Relaxed structures from a DFT study of CH3C(O)NCH adsorbed on Rh(111)

They can include metastable forms and reference structures, such as a clean host or a free molecule. Learned potentials proposed many of the starting structures, and made any amorphous part.

A slab (C3H4NORh64), relaxed in rev-vdW-DF2 with the first 32 atoms held:
73
Lattice="10.7803 0 0 -5.3901 9.336 0 0 0 25" pbc="T T F"
Rh 0 1.556 6
Rh 2.695 1.556 6
Rh 5.39 1.556 6
Rh 8.085 1.556 6
Rh -1.347 3.89 6
Rh 1.347 3.89 6
Rh 4.043 3.89 6
Rh 6.738 3.89 6
Rh -2.695 6.224 6
Rh 0 6.224 6
Rh 2.695 6.224 6
Rh 5.39 6.224 6
Rh -4.043 8.558 6
Rh -1.348 8.558 6
Rh 1.348 8.558 6
Rh 4.043 8.558 6
Rh 1.347 0.778 8.2
Rh 4.043 0.778 8.2
Rh 6.738 0.778 8.2
Rh 9.433 0.778 8.2
Rh 0 3.112 8.2
Rh 2.695 3.112 8.2
Rh 5.39 3.112 8.2
Rh 8.085 3.112 8.2
Rh -1.347 5.446 8.2
Rh 1.347 5.446 8.2
Rh 4.043 5.446 8.2
Rh 6.738 5.446 8.2
Rh -2.695 7.78 8.2
Rh 0 7.78 8.2
Rh 2.695 7.78 8.2
Rh 5.39 7.78 8.2
Rh 2.695 -0.001 10.367
Rh 5.382 0 10.357
Rh 8.081 0.011 10.376
Rh 1.352 2.328 10.358
Rh 4.059 2.323 10.385
Rh 6.738 2.329 10.378
Rh 9.42 2.324 10.386
Rh -0.002 4.673 10.358
Rh 2.696 4.669 10.364
Rh 5.392 4.669 10.359
Rh 8.082 4.67 10.362
Rh -4.042 7.004 10.363
Rh -1.348 7.009 10.371
Rh 1.348 7.026 10.388
Rh 4.035 7.01 10.362
Rh 5.385 9.335 10.369
Rh 0.015 1.555 12.527
Rh 2.675 1.564 12.528
Rh -1.342 3.898 12.518
Rh 1.349 3.885 12.524
Rh 4.039 3.896 12.53
Rh 6.727 3.924 12.525
Rh -2.716 6.218 12.533
Rh -0.005 6.172 12.522
Rh 2.702 6.207 12.536
Rh 5.379 6.228 12.529
Rh 4.046 8.542 12.529
Rh -4.047 8.553 12.536
Rh 5.362 1.584 12.575
Rh 8.132 1.604 12.601
Rh -1.399 8.539 12.639
Rh 1.337 8.503 12.627
N 5.977 0.438 14.205
C -0.146 8.605 14.169
O 7.895 1.518 14.747
C 6.913 0.847 15.138
H -0.151 7.954 15.056
C 6.726 0.487 16.575
H 1.458 8.735 16.7
H 5.713 0.75 16.913
H 7.477 1.003 17.183

A slab (C3H4NORh64), relaxed in rev-vdW-DF2 with the first 32 atoms held:
73
Lattice="10.7803 0 0 -5.3901 9.336 0 0 0 25" pbc="T T F"
Rh 0 1.556 6
Rh 2.695 1.556 6
Rh 5.39 1.556 6
Rh 8.085 1.556 6
Rh -1.347 3.89 6
Rh 1.347 3.89 6
Rh 4.043 3.89 6
Rh 6.738 3.89 6
Rh -2.695 6.224 6
Rh 0 6.224 6
Rh 2.695 6.224 6
Rh 5.39 6.224 6
Rh -4.043 8.558 6
Rh -1.348 8.558 6
Rh 1.348 8.558 6
Rh 4.043 8.558 6
Rh 1.347 0.778 8.2
Rh 4.043 0.778 8.2
Rh 6.738 0.778 8.2
Rh 9.433 0.778 8.2
Rh 0 3.112 8.2
Rh 2.695 3.112 8.2
Rh 5.39 3.112 8.2
Rh 8.085 3.112 8.2
Rh -1.347 5.446 8.2
Rh 1.347 5.446 8.2
Rh 4.043 5.446 8.2
Rh 6.738 5.446 8.2
Rh -2.695 7.78 8.2
Rh 0 7.78 8.2
Rh 2.695 7.78 8.2
Rh 5.39 7.78 8.2
Rh 2.689 0.006 10.363
Rh 5.389 0.005 10.36
Rh 8.087 0.023 10.386
Rh 10.774 0.007 10.361
Rh -1.344 2.342 10.369
Rh 1.336 2.338 10.367
Rh 4.043 2.338 10.367
Rh 6.755 2.332 10.384
Rh -0.006 4.664 10.369
Rh 2.69 4.671 10.361
Rh 5.397 4.666 10.362
Rh 8.084 4.665 10.361
Rh -4.044 7.007 10.371
Rh -1.35 7.003 10.364
Rh 1.345 7.009 10.364
Rh 4.039 7.017 10.364
Rh 2.696 1.563 12.535
Rh 5.358 1.558 12.528
Rh 1.376 3.914 12.521
Rh 4.037 3.903 12.527
Rh 6.711 3.912 12.529
Rh -2.688 6.221 12.53
Rh -0.007 6.236 12.534
Rh 2.697 6.23 12.528
Rh 5.39 6.233 12.529
Rh 1.33 8.543 12.53
Rh 4.041 8.54 12.528
Rh -4.05 8.575 12.53
Rh -1.359 8.559 12.527
Rh 8.024 1.533 12.617
Rh 0.024 1.57 12.627
Rh -1.333 3.911 12.633
C -0.907 2.596 14.173
N 8.737 1.917 14.45
H -0.305 2.946 15.027
H 6.205 1.423 15.399
H 1.718 9.239 15.362
C 8.306 1.636 15.781
C 7.023 0.868 15.89
O 8.971 2.017 16.728
H 6.784 0.701 16.945

A slab (C3H4NORh64), relaxed in rev-vdW-DF2 with the first 32 atoms held:
73
Lattice="10.7803 0 0 -5.3901 9.336 0 0 0 25" pbc="T T F"
Rh 0 1.556 6
Rh 2.695 1.556 6
Rh 5.39 1.556 6
Rh 8.085 1.556 6
Rh -1.347 3.89 6
Rh 1.347 3.89 6
Rh 4.043 3.89 6
Rh 6.738 3.89 6
Rh -2.695 6.224 6
Rh 0 6.224 6
Rh 2.695 6.224 6
Rh 5.39 6.224 6
Rh -4.043 8.558 6
Rh -1.348 8.558 6
Rh 1.348 8.558 6
Rh 4.043 8.558 6
Rh 1.347 0.778 8.2
Rh 4.043 0.778 8.2
Rh 6.738 0.778 8.2
Rh 9.433 0.778 8.2
Rh 0 3.112 8.2
Rh 2.695 3.112 8.2
Rh 5.39 3.112 8.2
Rh 8.085 3.112 8.2
Rh -1.347 5.446 8.2
Rh 1.347 5.446 8.2
Rh 4.043 5.446 8.2
Rh 6.738 5.446 8.2
Rh -2.695 7.78 8.2
Rh 0 7.78 8.2
Rh 2.695 7.78 8.2
Rh 5.39 7.78 8.2
Rh 0.003 0.008 10.369
Rh 2.684 0.004 10.367
Rh 5.39 0.004 10.367
Rh 1.342 2.33 10.37
Rh 4.037 2.337 10.361
Rh 6.744 2.332 10.362
Rh 9.431 2.331 10.361
Rh -2.697 4.673 10.371
Rh -0.002 4.669 10.364
Rh 2.693 4.675 10.364
Rh 5.387 4.683 10.364
Rh -1.353 7.008 10.363
Rh 1.346 7.007 10.36
Rh 4.044 7.025 10.386
Rh 6.732 7.009 10.361
Rh 2.712 9.334 10.384
Rh 2.724 1.58 12.521
Rh 5.385 1.569 12.527
Rh 8.059 1.578 12.529
Rh -1.341 3.887 12.53
Rh 1.341 3.902 12.534
Rh 4.044 3.896 12.528
Rh 6.737 3.899 12.529
Rh -2.703 6.241 12.53
Rh -0.011 6.226 12.527
Rh 2.677 6.209 12.53
Rh 5.389 6.206 12.528
Rh -1.347 8.565 12.536
Rh 1.315 8.56 12.528
Rh 0.015 1.578 12.633
Rh 3.982 8.535 12.616
Rh -4.019 8.572 12.627
C 0.44 0.26 14.173
N 4.689 8.925 14.45
H 1.041 0.609 15.028
H 3.048 6.924 15.366
H 2.148 8.447 15.386
C 4.248 8.656 15.78
C 2.961 7.894 15.886
O 4.909 9.039 16.729
H 2.714 7.734 16.94

A slab (C3H4NORh64), relaxed in rev-vdW-DF2 with the first 32 atoms held:
73
Lattice="10.7803 0 0 -5.3901 9.336 0 0 0 25" pbc="T T F"
Rh 0 1.556 6
Rh 2.695 1.556 6
Rh 5.39 1.556 6
Rh 8.085 1.556 6
Rh -1.347 3.89 6
Rh 1.347 3.89 6
Rh 4.043 3.89 6
Rh 6.738 3.89 6
Rh -2.695 6.224 6
Rh 0 6.224 6
Rh 2.695 6.224 6
Rh 5.39 6.224 6
Rh -4.043 8.558 6
Rh -1.348 8.558 6
Rh 1.348 8.558 6
Rh 4.043 8.558 6
Rh 1.347 0.778 8.2
Rh 4.043 0.778 8.2
Rh 6.738 0.778 8.2
Rh 9.433 0.778 8.2
Rh 0 3.112 8.2
Rh 2.695 3.112 8.2
Rh 5.39 3.112 8.2
Rh 8.085 3.112 8.2
Rh -1.347 5.446 8.2
Rh 1.347 5.446 8.2
Rh 4.043 5.446 8.2
Rh 6.738 5.446 8.2
Rh -2.695 7.78 8.2
Rh 0 7.78 8.2
Rh 2.695 7.78 8.2
Rh 5.39 7.78 8.2
Rh 5.391 0 10.348
Rh 10.778 0 10.355
Rh -1.343 2.344 10.364
Rh 1.364 2.328 10.421
Rh 4.02 2.329 10.395
Rh 6.728 2.339 10.36
Rh -2.691 4.673 10.369
Rh -0.003 4.675 10.382
Rh 2.684 4.668 10.371
Rh 5.381 4.666 10.366
Rh -1.353 6.984 10.354
Rh 1.328 6.997 10.377
Rh 4.03 7 10.374
Rh 6.736 6.999 10.361
Rh -2.703 9.331 10.353
Rh 2.686 9.335 10.359
Rh -1.336 8.616 12.436
Rh -0.029 1.558 12.536
Rh 5.418 1.579 12.517
Rh 8.08 1.564 12.527
Rh -1.357 3.876 12.53
Rh 4.024 3.898 12.534
Rh 6.726 3.9 12.534
Rh 2.656 6.228 12.542
Rh 5.377 6.215 12.534
Rh -4.108 8.56 12.495
Rh 1.362 8.576 12.52
Rh 4.021 8.558 12.529
Rh 1.327 3.912 12.557
Rh 2.683 1.522 12.689
Rh -2.726 6.214 12.657
Rh -0.059 6.263 12.731
C -1.46 6.765 14.213
N -1.63 8.136 14.322
O 2.868 0.845 14.788
H -1.478 6.155 15.132
C -2.221 9.002 15.169
H -3.574 8.145 16.568
C -2.558 8.572 16.565
H -1.861 7.809 16.933
H 2.838 0.108 17.229

A slab (C3H4NORh64), relaxed in rev-vdW-DF2 with the first 32 atoms held:
73
Lattice="10.7803 0 0 -5.3901 9.336 0 0 0 25" pbc="T T F"
Rh 0 1.556 6
Rh 2.695 1.556 6
Rh 5.39 1.556 6
Rh 8.085 1.556 6
Rh -1.347 3.89 6
Rh 1.347 3.89 6
Rh 4.043 3.89 6
Rh 6.738 3.89 6
Rh -2.695 6.224 6
Rh 0 6.224 6
Rh 2.695 6.224 6
Rh 5.39 6.224 6
Rh -4.043 8.558 6
Rh -1.348 8.558 6
Rh 1.348 8.558 6
Rh 4.043 8.558 6
Rh 1.347 0.778 8.2
Rh 4.043 0.778 8.2
Rh 6.738 0.778 8.2
Rh 9.433 0.778 8.2
Rh 0 3.112 8.2
Rh 2.695 3.112 8.2
Rh 5.39 3.112 8.2
Rh 8.085 3.112 8.2
Rh -1.347 5.446 8.2
Rh 1.347 5.446 8.2
Rh 4.043 5.446 8.2
Rh 6.738 5.446 8.2
Rh -2.695 7.78 8.2
Rh 0 7.78 8.2
Rh 2.695 7.78 8.2
Rh 5.39 7.78 8.2
Rh 6.727 2.331 10.346
Rh 4.03 7.001 10.347
Rh -0.004 0.016 10.375
Rh 2.697 0.001 10.366
Rh 5.397 0.001 10.378
Rh 8.076 0 10.357
Rh -1.34 2.328 10.381
Rh 1.324 2.325 10.402
Rh 4.034 2.331 10.361
Rh -2.697 4.669 10.361
Rh -0.004 4.677 10.364
Rh 2.683 4.67 10.361
Rh 5.381 4.669 10.359
Rh -1.345 7.009 10.373
Rh 1.348 7.015 10.38
Rh 6.733 7.007 10.359
Rh 2.699 1.56 12.531
Rh 5.352 1.602 12.524
Rh 8.06 1.633 12.546
Rh -1.364 3.922 12.524
Rh 1.341 3.904 12.524
Rh 4.034 3.896 12.526
Rh 6.725 3.906 12.526
Rh -2.71 6.226 12.527
Rh 2.708 6.188 12.529
Rh 5.389 6.219 12.529
Rh -4.03 8.545 12.523
Rh 4.096 8.514 12.545
Rh 0.008 6.217 12.559
Rh -1.361 8.58 12.565
Rh -0.007 1.559 12.657
Rh 1.379 8.583 12.69
H -0.036 7.774 13.579
C 8.226 0.086 13.827
O -0.213 1.449 14.717
N 8.56 0.29 15.068
C 9.664 0.944 15.471
C 9.852 1.133 16.947
H 0.139 1.101 17.2
H 9.471 2.128 17.227
H 9.292 0.377 17.507
